Relaxed structures from a DFT study of the Σ59 (7-13)[11-2] symmetric tilt grain boundary in fcc Cu

They can include metastable forms and reference structures, such as a clean host or a free molecule. Learned potentials proposed many of the starting structures, and made any amorphous part.

One form of the boundary (Cu52), relaxed in r2SCAN:
{"group": "P2_1/m", "cell": {"a": 4.379, "b": 24.877, "c": 5.654, "beta": 97.42}, "sites": [["Cu", "2e", 0.2978, 0.75, 0.7698], ["Cu", "2e", 0.4699, 0.25, 0.7817], ["Cu", "4f", 0.0001, 0.7001, 0.0548], ["Cu", "4f", 0.036, 0.1194, 0.2501], ["Cu", "4f", 0.0928, 0.0468, 0.5594], ["Cu", "4f", 0.1452, 0.5274, 0.8645], ["Cu", "4f", 0.1921, 0.6028, 0.1694], ["Cu", "4f", 0.229, 0.2049, 0.3753], ["Cu", "4f", 0.2468, 0.6788, 0.4613], ["Cu", "4f", 0.28, 0.1402, 0.6879], ["Cu", "4f", 0.3341, 0.0655, 0.9846], ["Cu", "4f", 0.3816, 0.5094, 0.2895], ["Cu", "4f", 0.4351, 0.5853, 0.5929], ["Cu", "4f", 0.4747, 0.6604, 0.9073]]}

One form of the boundary (Cu106), relaxed in r2SCAN:
106
Lattice="4.3793 0 0 1.4598 11.2126 0 0 0 25.2597" pbc="T T T"
Cu 4.339 4.88 0.262
Cu 5.047 10.492 0.281
Cu 2.864 1.643 0.691
Cu 3.601 7.273 0.75
Cu 2.137 4.01 1.17
Cu 2.873 9.647 1.221
Cu 0.689 0.8 1.629
Cu 1.401 6.4 1.655
Cu 4.332 3.159 2.074
Cu 5.062 8.793 2.179
Cu 3.569 5.54 2.571
Cu 4.337 11.172 2.614
Cu 2.158 2.32 3.041
Cu 2.88 7.909 3.073
Cu 1.386 4.674 3.492
Cu 2.153 10.332 3.545
Cu 4.369 1.483 3.941
Cu 5.035 7.003 3.955
Cu 3.622 3.878 4.399
Cu 4.341 9.513 4.536
Cu 2.142 0.641 4.966
Cu 2.763 6.085 4.979
Cu 2.146 8.563 5.288
Cu 1.476 3.073 5.387
Cu 5.79 11.099 5.924
Cu 4.952 5.262 6.015
Cu 3.67 2.243 6.127
Cu 4.238 7.638 6.11
Cu 3.455 10.19 7.07
Cu 1.537 1.455 7.268
Cu 2.787 4.368 7.266
Cu 2.115 6.836 7.275
Cu 1.2 9.181 7.324
Cu 3.745 2.206 8.405
Cu 4.318 7.508 8.439
Cu 5.008 5.155 8.525
Cu 1.575 11.071 8.643
Cu 1.563 3.003 9.179
Cu 2.259 8.482 9.264
Cu 2.822 5.989 9.548
Cu 2.275 0.578 9.563
Cu 4.461 9.44 9.975
Cu 3.709 3.802 10.169
Cu 4.478 1.42 10.6
Cu 5.127 6.926 10.592
Cu 2.273 10.261 10.987
Cu 1.475 4.599 11.068
Cu 2.261 2.242 11.513
Cu 2.984 7.835 11.47
Cu 4.447 11.093 11.919
Cu 3.662 5.471 11.977
Cu 5.167 8.722 12.36
Cu 4.432 3.084 12.479
Cu 0.792 0.721 12.911
Cu 1.5 6.333 12.892
Cu 2.975 9.57 13.32
Cu 2.238 3.939 13.38
Cu 3.702 7.203 13.8
Cu 2.966 1.565 13.851
Cu 4.438 4.813 14.285
Cu 5.15 10.413 14.259
Cu 1.507 8.054 14.704
Cu 0.777 2.419 14.809
Cu 1.502 0.04 15.243
Cu 2.27 5.673 15.201
Cu 2.959 3.304 15.703
Cu 3.681 8.892 15.671
Cu 4.453 6.539 16.122
Cu 3.686 0.881 16.175
Cu 0.804 4.21 16.585
Cu 1.47 9.73 16.571
Cu 2.217 7.335 17.029
Cu 1.498 1.699 17.166
Cu 3.076 5.127 17.608
Cu 3.697 10.572 17.596
Cu 3.693 2.65 17.918
Cu 4.363 8.139 18.017
Cu 0.049 0.114 18.554
Cu 0.887 5.95 18.644
Cu 1.601 3.575 18.74
Cu 2.169 8.97 18.757
Cu 2.384 1.022 19.7
Cu 3.724 4.376 19.904
Cu 3.052 6.845 19.895
Cu 4.302 9.758 19.898
Cu 4.639 2.031 19.954
Cu 2.094 9.007 21.034
Cu 1.521 3.704 21.069
Cu 0.831 6.058 21.155
Cu 4.264 0.142 21.273
Cu 4.276 8.209 21.809
Cu 3.58 2.73 21.894
Cu 3.017 5.223 22.178
Cu 3.564 10.634 22.193
Cu 1.378 1.772 22.605
Cu 2.13 7.41 22.799
Cu 0.712 4.287 23.222
Cu 1.361 9.793 23.229
Cu 3.566 0.952 23.617
Cu 4.364 6.614 23.698
Cu 2.855 3.378 24.1
Cu 3.578 8.97 24.142
Cu 1.392 0.119 24.548
Cu 2.177 5.741 24.607
Cu 0.672 2.491 24.99
Cu 1.407 8.129 25.109

One form of the boundary (Cu102), relaxed in r2SCAN:
102
Lattice="4.3793 0 0 1.4598 11.2126 0 0 0 24.296" pbc="T T T"
Cu 2.514 1.991 0.316
Cu 3.24 7.591 0.441
Cu 1.752 4.345 0.799
Cu 2.508 9.982 0.886
Cu 0.337 1.148 1.297
Cu 1.053 6.707 1.328
Cu 3.952 3.492 1.731
Cu 4.702 9.143 1.81
Cu 2.544 0.305 2.193
Cu 3.204 5.803 2.204
Cu 1.807 2.698 2.642
Cu 2.51 8.324 2.796
Cu 0.937 4.894 3.228
Cu 1.776 10.674 3.221
Cu 4.693 7.368 3.536
Cu 4.037 1.898 3.634
Cu 3.962 9.919 4.178
Cu 3.127 4.075 4.265
Cu 1.853 1.067 4.376
Cu 2.409 6.447 4.359
Cu 1.627 9.014 5.328
Cu 4.091 0.283 5.515
Cu 0.962 3.188 5.511
Cu 4.664 5.651 5.52
Cu 3.749 7.996 5.569
Cu 1.921 1.033 6.652
Cu 2.486 6.321 6.683
Cu 3.179 3.97 6.767
Cu 4.116 9.895 6.878
Cu 4.118 1.83 7.426
Cu 4.8 7.288 7.509
Cu 0.992 4.802 7.792
Cu 1.9 10.613 7.799
Cu 2.623 8.255 8.204
Cu 1.887 2.626 8.418
Cu 2.646 0.24 8.841
Cu 3.291 5.728 8.837
Cu 4.815 9.074 9.215
Cu 4.035 3.419 9.322
Cu 0.432 1.069 9.749
Cu 1.151 6.637 9.709
Cu 2.611 9.904 10.141
Cu 1.838 4.279 10.242
Cu 3.337 7.525 10.589
Cu 2.607 1.914 10.727
Cu 4.05 5.14 11.149
Cu 4.799 10.751 11.131
Cu 1.147 8.378 11.539
Cu 0.408 2.763 11.648
Cu 1.881 6.009 12.039
Cu 1.135 0.381 12.054
Cu 3.325 9.221 12.464
Cu 2.599 3.621 12.589
Cu 4.087 6.868 12.947
Cu 3.331 1.231 13.034
Cu 5.502 10.065 13.445
Cu 4.786 4.506 13.476
Cu 1.887 7.721 13.879
Cu 1.137 2.069 13.958
Cu 3.295 10.908 14.341
Cu 2.635 5.41 14.352
Cu 4.032 8.514 14.79
Cu 3.329 2.889 14.944
Cu 4.063 0.538 15.369
Cu 4.902 6.318 15.376
Cu 1.146 3.844 15.684
Cu 1.802 9.315 15.782
Cu 1.877 1.293 16.326
Cu 2.712 7.137 16.413
Cu 3.43 4.765 16.507
Cu 3.987 10.145 16.524
Cu 4.212 2.199 17.476
Cu 2.09 3.217 17.717
Cu 1.175 5.561 17.668
Cu 4.877 8.024 17.659
Cu 1.748 10.929 17.663
Cu 3.353 4.891 18.831
Cu 3.918 10.179 18.8
Cu 2.66 7.243 18.915
Cu 1.723 1.318 19.026
Cu 1.721 9.382 19.574
Cu 1.039 3.925 19.657
Cu 3.939 0.6 19.947
Cu 4.847 6.411 19.94
Cu 3.216 2.958 20.352
Cu 3.952 8.587 20.566
Cu 2.548 5.485 20.985
Cu 3.193 10.972 20.989
Cu 1.024 2.138 21.363
Cu 1.804 7.793 21.47
Cu 4.688 4.575 21.857
Cu 5.407 10.143 21.897
Cu 3.228 1.309 22.289
Cu 4.001 6.933 22.39
Cu 2.502 3.687 22.737
Cu 3.232 9.299 22.875
Cu 1.04 0.462 23.28
Cu 1.789 6.072 23.297
Cu 4.692 2.834 23.687
Cu 5.431 8.449 23.796
Cu 3.958 5.203 24.187
Cu 4.704 10.832 24.202

One form of the boundary (Cu50), relaxed in r2SCAN:
{"group": "P2_1", "cell": {"a": 4.379, "b": 23.771, "c": 5.654, "beta": 97.42}, "sites": [["Cu", "2a", 0.0034, 0.7982, 0.4078], ["Cu", "2a", 0.0298, 0.7115, 0.6924], ["Cu", "2a", 0.0298, 0.1243, 0.6078], ["Cu", "2a", 0.0492, 0.3731, 0.9001], ["Cu", "2a", 0.087, 0.0494, 0.9165], ["Cu", "2a", 0.1007, 0.4519, 0.2042], ["Cu", "2a", 0.1375, 0.9706, 0.2197], ["Cu", "2a", 0.1533, 0.5295, 0.5107], ["Cu", "2a", 0.1906, 0.8931, 0.5258], ["Cu", "2a", 0.1961, 0.6102, 0.8206], ["Cu", "2a", 0.2306, 0.2744, 0.0325], ["Cu", "2a", 0.2343, 0.8127, 0.8371], ["Cu", "2a", 0.2359, 0.213, 0.7162], ["Cu", "2a", 0.2405, 0.6973, 0.1153], ["Cu", "2a", 0.2755, 0.1501, 0.0441], ["Cu", "2a", 0.2884, 0.355, 0.3214], ["Cu", "2a", 0.3246, 0.0678, 0.3361], ["Cu", "2a", 0.3375, 0.4317, 0.6288], ["Cu", "2a", 0.3746, 0.991, 0.6447], ["Cu", "2a", 0.3868, 0.5104, 0.9331], ["Cu", "2a", 0.4239, 0.912, 0.9494], ["Cu", "2a", 0.4406, 0.59, 0.2307], ["Cu", "2a", 0.4779, 0.8321, 0.2474], ["Cu", "2a", 0.4806, 0.6616, 0.5456], ["Cu", "2a", 0.494, 0.2609, 0.4342]]}

One form of the boundary (Cu52), relaxed in r2SCAN:
{"group": "P2_1", "cell": {"a": 4.379, "b": 24.681, "c": 5.654, "beta": 97.42}, "sites": [["Cu", "2a", 0.002, 0.992, 0.3594], ["Cu", "2a", 0.0479, 0.5661, 0.9492], ["Cu", "2a", 0.054, 0.9164, 0.663], ["Cu", "2a", 0.0971, 0.6458, 0.2409], ["Cu", "2a", 0.1034, 0.8425, 0.9697], ["Cu", "2a", 0.1056, 0.2519, 0.1386], ["Cu", "2a", 0.1303, 0.32, 0.4609], ["Cu", "2a", 0.1348, 0.7065, 0.5701], ["Cu", "2a", 0.1451, 0.1562, 0.1696], ["Cu", "2a", 0.1656, 0.7654, 0.2584], ["Cu", "2a", 0.185, 0.3975, 0.7584], ["Cu", "2a", 0.1861, 0.0874, 0.4847], ["Cu", "2a", 0.2343, 0.4727, 0.0647], ["Cu", "2a", 0.2416, 0.0108, 0.7818], ["Cu", "2a", 0.2851, 0.5484, 0.3688], ["Cu", "2a", 0.2905, 0.9355, 0.0873], ["Cu", "2a", 0.3422, 0.86, 0.3926], ["Cu", "2a", 0.3427, 0.6208, 0.6771], ["Cu", "2a", 0.3733, 0.3026, 0.8717], ["Cu", "2a", 0.3877, 0.189, 0.5968], ["Cu", "2a", 0.3937, 0.7871, 0.6988], ["Cu", "2a", 0.4115, 0.7043, 0.979], ["Cu", "2a", 0.4178, 0.3788, 0.1841], ["Cu", "2a", 0.4312, 0.1066, 0.8949], ["Cu", "2a", 0.4722, 0.4543, 0.4888], ["Cu", "2a", 0.4742, 0.0294, 0.2054]]}

One form of the boundary (Cu102), relaxed in r2SCAN:
102
Lattice="5.1091 5.6063 0 -3.6494 5.6063 0 0 0 24.3059" pbc="T T T"
Cu -1.447 4.763 0.308
Cu 2.917 4.749 0.365
Cu -2.198 7.133 0.778
Cu 2.174 7.12 0.827
Cu 1.476 9.491 1.234
Cu 0.741 3.901 1.309
Cu 0.005 6.264 1.749
Cu 4.366 6.298 1.714
Cu -0.719 8.595 2.149
Cu -1.462 3.057 2.162
Cu -2.17 5.476 2.628
Cu 2.205 5.462 2.74
Cu 0.691 2.128 3.16
Cu 1.409 7.75 3.195
Cu 0.78 10.177 3.457
Cu 0.004 4.604 3.626
Cu 3.637 7.064 4.103
Cu -0.781 6.868 4.208
Cu 2.152 3.62 4.318
Cu -2.203 3.799 4.344
Cu -0.007 2.956 5.479
Cu 3.504 5.188 5.479
Cu 1.231 5.966 5.479
Cu -2.922 6.084 5.479
Cu 0.762 8.486 5.479
Cu 2.152 3.62 6.64
Cu -2.203 3.799 6.615
Cu -0.781 6.868 6.751
Cu 3.637 7.064 6.855
Cu 0.004 4.604 7.333
Cu 0.78 10.177 7.502
Cu 0.691 2.128 7.799
Cu 1.409 7.75 7.764
Cu 2.205 5.462 8.218
Cu -2.17 5.476 8.331
Cu -1.462 3.057 8.797
Cu -0.719 8.595 8.809
Cu 0.005 6.264 9.209
Cu 4.366 6.298 9.245
Cu 0.741 3.901 9.649
Cu 1.476 9.491 9.724
Cu 2.174 7.12 10.132
Cu -2.198 7.133 10.181
Cu 2.917 4.749 10.593
Cu -1.447 4.763 10.65
Cu -0.735 2.391 11.092
Cu 0.004 7.965 11.114
Cu 0 0 11.556
Cu 0.73 5.606 11.556
Cu 1.456 3.248 11.998
Cu 2.195 8.821 12.019
Cu 2.907 6.449 12.461
Cu -1.457 6.464 12.518
Cu 3.658 4.079 12.931
Cu -0.714 4.093 12.98
Cu -0.016 1.721 13.387
Cu 0.719 7.312 13.462
Cu -2.907 4.915 13.867
Cu 1.455 4.949 13.902
Cu 2.179 2.618 14.302
Cu 2.922 8.156 14.315
Cu 3.63 5.736 14.781
Cu -0.745 5.75 14.893
Cu 0.05 3.463 15.348
Cu 0.769 9.084 15.313
Cu 0.68 1.036 15.61
Cu 1.455 6.608 15.779
Cu -2.177 4.149 16.256
Cu 2.241 4.345 16.361
Cu 3.663 7.413 16.497
Cu -0.693 7.592 16.471
Cu 0.698 2.727 17.632
Cu 4.382 5.128 17.632
Cu 0.229 5.246 17.632
Cu -2.044 6.024 17.632
Cu 1.466 8.256 17.632
Cu 3.663 7.413 18.768
Cu -0.693 7.592 18.793
Cu 2.241 4.345 18.904
Cu -2.177 4.149 19.008
Cu 1.455 6.608 19.486
Cu 0.68 1.036 19.655
Cu 0.05 3.463 19.917
Cu 0.769 9.084 19.952
Cu -0.745 5.75 20.371
Cu 3.63 5.736 20.484
Cu 2.922 8.156 20.95
Cu 2.179 2.618 20.962
Cu -2.907 4.915 21.398
Cu 1.455 4.949 21.362
Cu 0.719 7.312 21.802
Cu -0.016 1.721 21.877
Cu -0.714 4.093 22.285
Cu 3.658 4.079 22.334
Cu -1.457 6.464 22.746
Cu 2.907 6.449 22.803
Cu 2.195 8.821 23.245
Cu 1.456 3.248 23.267
Cu 0 0 23.709
Cu 0.73 5.606 23.709
Cu -0.735 2.391 24.172
Cu 0.004 7.965 24.151

One form of the boundary (Cu102), relaxed in r2SCAN:
102
Lattice="4.3793 0 0 1.4598 11.2126 0 0 0 24.3232" pbc="T T T"
Cu 4.369 3.773 0.035
Cu 5.138 9.44 -0.002
Cu 2.932 0.545 0.491
Cu 3.621 6.161 0.504
Cu 2.945 8.565 0.925
Cu 2.156 2.94 1.01
Cu 1.427 5.299 1.434
Cu 2.223 10.928 1.406
Cu 4.36 2.093 1.912
Cu 5.124 7.686 1.854
Cu 4.414 10.075 2.321
Cu 3.612 4.441 2.389
Cu 2.182 1.251 2.837
Cu 2.928 6.819 2.808
Cu 2.225 9.206 3.229
Cu 1.414 3.607 3.367
Cu 4.372 0.388 3.721
Cu 5.118 5.951 3.742
Cu 4.439 8.368 4.143
Cu 3.61 2.758 4.296
Cu 3.639 10.722 4.614
Cu 2.913 5.099 4.747
Cu 2.29 7.509 5.105
Cu 1.382 1.884 5.183
Cu 1.491 9.902 5.534
Cu 0.665 4.294 5.884
Cu 3.545 0.943 6.045
Cu 4.527 6.714 5.961
Cu 3.74 9.041 6.471
Cu 2.801 3.31 6.66
Cu 1.459 0.127 6.989
Cu 2.563 5.804 7.079
Cu 1.528 8.324 7.344
Cu 0.436 2.264 7.494
Cu 5.179 10.683 8.107
Cu 4.899 6.373 8.272
Cu 1.43 4.111 8.526
Cu 2.472 1.646 8.722
Cu 3.05 9.668 8.713
Cu 2.833 7.248 9.09
Cu 3.582 4.775 9.401
Cu 5.088 8.415 9.735
Cu 4.471 2.46 9.874
Cu 0.7 0.1 10.219
Cu 1.457 5.703 10.415
Cu 2.218 3.279 10.781
Cu 2.923 8.948 10.935
Cu 2.893 0.914 11.147
Cu 3.696 6.58 11.272
Cu 4.39 4.175 11.723
Cu 5.107 9.833 11.736
Cu 0.701 1.773 12.16
Cu 1.47 7.439 12.196
Cu 2.218 5.051 12.666
Cu 2.907 10.667 12.652
Cu 2.894 2.648 13.086
Cu 3.683 8.272 13.172
Cu 3.616 0.284 13.568
Cu 4.412 5.914 13.596
Cu 0.715 3.526 14.015
Cu 1.479 9.12 14.073
Cu 1.425 1.137 14.483
Cu 2.228 6.771 14.55
Cu 2.911 4.394 14.97
Cu 3.658 9.962 14.999
Cu 3.614 2.006 15.39
Cu 4.425 7.605 15.529
Cu 0.721 5.262 15.904
Cu 1.467 10.825 15.882
Cu 1.4 2.844 16.304
Cu 2.229 8.455 16.457
Cu 2.2 0.491 16.775
Cu 2.926 6.114 16.908
Cu 3.549 3.703 17.267
Cu 4.457 9.329 17.345
Cu 4.348 1.31 17.695
Cu 5.174 6.919 18.045
Cu 1.312 4.498 18.123
Cu 2.294 10.27 18.207
Cu 2.099 2.172 18.633
Cu 3.038 7.903 18.822
Cu 3.276 5.409 19.24
Cu 4.38 11.085 19.151
Cu 4.311 2.889 19.506
Cu 5.403 8.949 19.655
Cu 0.66 0.53 20.268
Cu 0.94 4.839 20.434
Cu 4.409 7.101 20.688
Cu 2.789 1.545 20.874
Cu 3.367 9.566 20.884
Cu 3.006 3.964 21.252
Cu 2.257 6.438 21.562
Cu 0.751 2.797 21.897
Cu 1.368 8.753 22.035
Cu 5.139 11.112 22.381
Cu 4.382 5.509 22.577
Cu 3.621 7.933 22.943
Cu 2.916 2.264 23.097
Cu 2.946 10.298 23.309
Cu 2.143 4.632 23.434
Cu 0.732 1.38 23.898
Cu 1.449 7.037 23.885

The cleaved cell (Cu52), relaxed in r2SCAN:
52
Lattice="4.3793 0 0 0.7299 5.6063 0 0 0 37.8771" pbc="T T F"
Cu 3.696 2.072 7.067
Cu 0.726 5.31 7.469
Cu 1.488 2.95 7.857
Cu 2.181 0.563 8.258
Cu 3.656 3.819 8.744
Cu 4.411 1.416 9.251
Cu 1.49 4.642 9.708
Cu 2.214 2.271 10.177
Cu 3.658 5.509 10.626
Cu 4.389 3.131 11.091
Cu 0.737 0.758 11.56
Cu 2.199 3.984 12.033
Cu 2.928 1.617 12.505
Cu 4.383 4.841 12.939
Cu 0.737 2.465 13.422
Cu 1.48 0.084 13.88
Cu 2.917 3.322 14.389
Cu 3.673 0.947 14.82
Cu 0.713 4.202 15.227
Cu 1.465 1.745 15.746
Cu 2.973 5.087 16.242
Cu 3.649 2.578 16.718
Cu 0.053 0.302 17.239
Cu 1.471 3.5 17.354
Cu 2.212 1.226 18.479
Cu 3.64 4.324 18.473
Cu 1.453 3.518 19.598
Cu 4.415 0.322 19.714
Cu 3.629 2.596 20.237
Cu 2.957 5.102 20.698
Cu 1.447 1.761 21.205
Cu 0.694 4.219 21.726
Cu 3.652 0.962 22.133
Cu 2.896 3.338 22.565
Cu 1.462 0.099 23.065
Cu 0.715 2.482 23.527
Cu 4.36 4.86 24.013
Cu 2.905 1.634 24.449
Cu 2.173 3.997 24.918
Cu 0.713 0.773 25.381
Cu 4.36 3.147 25.853
Cu 3.625 5.529 26.321
Cu 2.173 2.295 26.784
Cu 1.441 4.668 27.245
Cu 4.374 1.434 27.702
Cu 3.649 3.809 28.172
Cu 2.188 0.581 28.627
Cu 1.435 2.983 29.132
Cu 5.069 5.334 29.616
Cu 3.646 2.116 30.016
Cu 2.884 4.474 30.407
Cu 1.474 1.239 30.811
